Relaxed structures: Fm-3m Al(100) on P4/mmm Ba2Nb5O9(001)

9 cells of Al(100) on 4 of Ba2Nb5O9(001), with [01-1] along [100]; the film is strained by −1.2% and −1.2% in the plane and +1.5% along its normal. The learned potential PET-MAD placed the film on the substrate, for up to three pairs of terminations. DFT then relaxed up to 6 Å on each side of the interface, with the rest of the substrate held and the rest of the film rigid, and the same atoms of each slab alone.

The interface (Al54Ba8Nb20O36), relaxed in r2SCAN+rVV10:
118
Lattice="8.3361 0 0 0 8.3361 0 0 0 36" pbc="T T F"
O 2.078 2.077 6.553
O 6.246 2.077 6.553
O 2.078 6.245 6.553
O 6.246 6.245 6.553
Ba 0.007 4.166 6.684
Ba 4.175 4.166 6.684
Ba 0.007 8.334 6.684
Ba 4.175 8.334 6.684
Nb 2.084 2.082 8.53
O 4.167 2.082 8.513
Nb 6.252 2.082 8.53
O 8.335 2.082 8.513
O 2.086 4.165 8.514
O 6.254 4.165 8.514
Nb 2.084 6.25 8.53
O 4.167 6.25 8.513
Nb 6.252 6.25 8.53
O 8.335 6.25 8.513
O 2.086 8.332 8.514
O 6.254 8.332 8.514
O 2.082 2.081 10.504
O 6.25 2.081 10.504
O 2.082 6.249 10.504
O 6.25 6.249 10.504
Ba 0.001 -0.001 10.653
Ba 4.169 -0.001 10.653
Ba 0.001 4.167 10.653
Ba 4.169 4.167 10.653
O -0.001 2.06 12.484
O 2.107 4.166 12.484
O 6.23 4.166 12.484
O 0 6.273 12.483
O 4.168 2.054 12.6
O 4.168 6.279 12.6
O 2.113 8.334 12.6
O 6.224 8.335 12.6
Nb 2.092 2.073 12.668
Nb 6.243 2.074 12.666
Nb 2.092 6.259 12.666
Nb 6.243 6.259 12.668
Nb 0.004 2.08 14.59
O 0 4.167 14.553
Nb 2.087 4.163 14.59
O 4.168 4.167 14.647
Nb 6.249 4.17 14.591
Nb 8.332 6.253 14.59
O 0 8.335 14.647
Nb 2.08 0.002 14.745
Nb 4.165 2.087 14.745
Nb 4.171 6.247 14.745
Nb 6.257 8.331 14.745
O 4.168 8.335 14.767
O 0 2.139 16.638
O 2.027 4.167 16.638
O 6.309 4.166 16.638
O 0.001 6.194 16.638
Nb 2.014 2.154 16.733
Nb 6.323 2.152 16.735
Nb 2.014 6.181 16.735
Nb 6.323 6.18 16.733
O 4.168 2.22 16.858
O 4.169 6.113 16.858
O 1.947 8.335 16.858
O 6.39 8.334 16.857
Al 6.903 0 18.754
Al 4.171 2.73 18.754
Al 4.169 5.602 18.754
Al 1.439 8.334 18.755
Al 1.465 2.705 19.413
Al 6.876 2.705 19.411
Al 1.465 5.629 19.412
Al 6.876 5.63 19.413
Al 4.172 8.335 19.464
Al 0.003 1.343 21.241
Al 2.829 4.167 21.24
Al 5.515 4.167 21.242
Al 0.003 6.992 21.241
Al 2.784 1.387 21.31
Al 5.56 1.387 21.311
Al 0.003 4.167 21.264
Al 2.783 6.947 21.31
Al 5.56 6.947 21.311
Al 1.393 -0.001 23.218
Al 1.395 2.776 23.222
Al 4.172 2.778 23.219
Al 6.949 2.776 23.223
Al 1.395 5.558 23.222
Al 4.172 5.556 23.219
Al 6.949 5.558 23.223
Al 6.951 8.335 23.219
Al 4.172 -0.001 23.258
Al 0.004 1.389 25.215
Al 2.783 1.389 25.215
Al 5.561 1.389 25.215
Al 0.004 4.167 25.215
Al 2.783 4.167 25.215
Al 5.561 4.167 25.215
Al 0.004 6.946 25.215
Al 2.783 6.946 25.215
Al 5.561 6.946 25.215
Al 1.391 2.777 27.249
Al 4.17 2.777 27.249
Al 6.949 2.777 27.249
Al 1.391 5.556 27.249
Al 4.17 5.556 27.249
Al 6.949 5.556 27.249
Al 1.391 8.334 27.249
Al 4.17 8.334 27.249
Al 6.949 8.334 27.249
Al 0.003 1.386 29.297
Al 2.781 1.386 29.297
Al 5.56 1.386 29.297
Al 0.003 4.165 29.297
Al 2.781 4.165 29.297
Al 5.56 4.165 29.297
Al 0.003 6.943 29.297
Al 2.781 6.943 29.297
Al 5.56 6.943 29.297

The strained slab of Fm-3m Al(100) alone (Al54), relaxed in r2SCAN+rVV10:
54
Lattice="8.3361 0 0 0 8.3361 0 0 0 24" pbc="T T F"
Al 1.404 0.005 7.107
Al 4.183 0.006 7.107
Al 6.961 0.005 7.107
Al 1.404 2.784 7.107
Al 4.183 2.784 7.107
Al 6.961 2.784 7.107
Al 1.404 5.563 7.107
Al 4.183 5.563 7.107
Al 6.961 5.563 7.107
Al 0.015 1.395 9.081
Al 2.793 1.395 9.081
Al 5.572 1.395 9.081
Al 0.015 4.174 9.081
Al 2.793 4.174 9.081
Al 5.572 4.174 9.081
Al 0.015 6.953 9.081
Al 2.793 6.953 9.081
Al 5.572 6.953 9.081
Al 1.404 0.006 10.999
Al 4.183 0.006 10.999
Al 6.961 0.006 10.999
Al 1.404 2.785 10.999
Al 4.183 2.785 10.999
Al 6.961 2.785 10.999
Al 1.404 5.563 10.999
Al 4.183 5.563 10.999
Al 6.961 5.563 10.999
Al 0.015 1.396 13.017
Al 2.793 1.396 13.017
Al 5.572 1.396 13.017
Al 0.015 4.174 13.017
Al 2.793 4.174 13.017
Al 5.572 4.174 13.017
Al 0.015 6.953 13.017
Al 2.793 6.953 13.017
Al 5.572 6.953 13.017
Al 1.402 0.005 15.051
Al 4.18 0.005 15.051
Al 6.959 0.005 15.051
Al 1.402 2.784 15.051
Al 4.18 2.784 15.051
Al 6.959 2.784 15.051
Al 1.402 5.562 15.051
Al 4.18 5.562 15.051
Al 6.959 5.562 15.051
Al 0.013 1.393 17.099
Al 2.792 1.393 17.099
Al 5.57 1.393 17.099
Al 0.013 4.172 17.099
Al 2.792 4.172 17.099
Al 5.57 4.172 17.099
Al 0.013 6.95 17.099
Al 2.792 6.95 17.099
Al 5.57 6.95 17.099

The interface (Al54Ba8Nb20O36), relaxed in r2SCAN+rVV10:
118
Lattice="8.3361 0 0 0 8.3361 0 0 0 38.4" pbc="T T F"
O 2.082 0.001 7.313
O 6.25 0.001 7.313
O 0.001 2.089 7.315
O 4.169 2.089 7.315
O 2.082 4.17 7.313
O 6.25 4.17 7.313
O 0.001 6.257 7.315
O 4.169 6.257 7.315
Nb 2.091 2.091 7.43
Nb 6.259 2.091 7.43
Nb 2.091 6.259 7.43
Nb 6.259 6.259 7.43
Nb 0.001 2.083 9.369
Nb 4.169 2.083 9.369
Nb 2.087 4.161 9.37
Nb 6.255 4.161 9.37
Nb 0.001 6.251 9.369
Nb 4.169 6.251 9.369
Nb 2.087 8.329 9.37
Nb 6.255 8.329 9.37
O 0.002 4.167 9.476
O 4.17 4.167 9.476
O 0.002 8.335 9.476
O 4.17 8.335 9.476
Nb 2.086 2.085 11.428
Nb 6.254 2.085 11.428
Nb 2.086 6.253 11.428
Nb 6.254 6.253 11.428
O 2.084 0 11.54
O 6.252 0 11.54
O 0 2.084 11.54
O 4.168 2.084 11.54
O 2.084 4.168 11.54
O 6.252 4.168 11.54
O 0 6.252 11.54
O 4.168 6.252 11.54
Ba 0.005 0.003 13.516
Ba 4.168 0.003 13.516
O 2.086 2.087 13.528
O 6.251 2.086 13.528
Ba 0.004 4.166 13.516
Ba 4.169 4.166 13.516
O 2.085 6.252 13.528
O 6.253 6.253 13.529
O 2.087 0.001 15.519
O 6.256 0 15.522
O 0.001 2.084 15.518
O 4.169 2.084 15.527
O 2.087 4.169 15.526
O 6.256 4.169 15.523
O 0.001 6.253 15.523
O 4.17 6.253 15.522
Nb 2.089 2.086 15.568
Nb 6.255 2.085 15.563
Nb 2.089 6.252 15.562
Nb 6.255 6.253 15.557
O 2.074 2.078 17.443
O 6.257 2.084 17.442
O 2.083 6.259 17.442
O 6.249 6.252 17.442
Ba 4.188 4.183 17.602
Ba 8.334 4.175 17.59
Ba 0 8.33 17.583
Ba 4.179 8.326 17.593
Al 5.88 5.92 20.835
Al 5.889 3.169 20.914
Al 3.131 5.93 20.91
Al 3.083 0.368 21.007
Al 5.898 0.357 20.962
Al 0.328 3.123 21.011
Al 3.101 3.144 20.96
Al 0.318 5.939 20.959
Al 0.336 0.378 21.056
Al 4.5 1.763 22.946
Al 1.722 4.542 22.946
Al 4.502 4.544 22.931
Al 7.263 4.544 22.94
Al 4.502 7.304 22.94
Al 7.263 7.304 22.949
Al 1.722 1.763 22.963
Al 7.263 1.763 22.956
Al 1.722 7.305 22.956
Al 0.325 0.367 24.871
Al 3.111 0.366 24.874
Al 5.883 0.367 24.879
Al 0.325 3.152 24.874
Al 3.111 3.152 24.874
Al 5.883 3.152 24.876
Al 0.326 5.924 24.879
Al 3.111 5.924 24.876
Al 5.883 5.924 24.873
Al 1.717 1.758 26.886
Al 4.496 1.758 26.886
Al 7.274 1.758 26.886
Al 1.717 4.537 26.886
Al 4.496 4.537 26.886
Al 7.274 4.537 26.886
Al 1.717 7.316 26.886
Al 4.496 7.316 26.886
Al 7.274 7.316 26.886
Al 0.326 0.368 28.921
Al 3.104 0.368 28.921
Al 5.883 0.368 28.921
Al 0.326 3.147 28.921
Al 3.104 3.147 28.921
Al 5.883 3.147 28.921
Al 0.326 5.925 28.921
Al 3.104 5.925 28.921
Al 5.883 5.925 28.921
Al 1.716 1.756 30.968
Al 4.494 1.756 30.968
Al 7.273 1.756 30.968
Al 1.716 4.535 30.968
Al 4.494 4.535 30.968
Al 7.273 4.535 30.968
Al 1.716 7.313 30.968
Al 4.494 7.313 30.968
Al 7.273 7.313 30.968
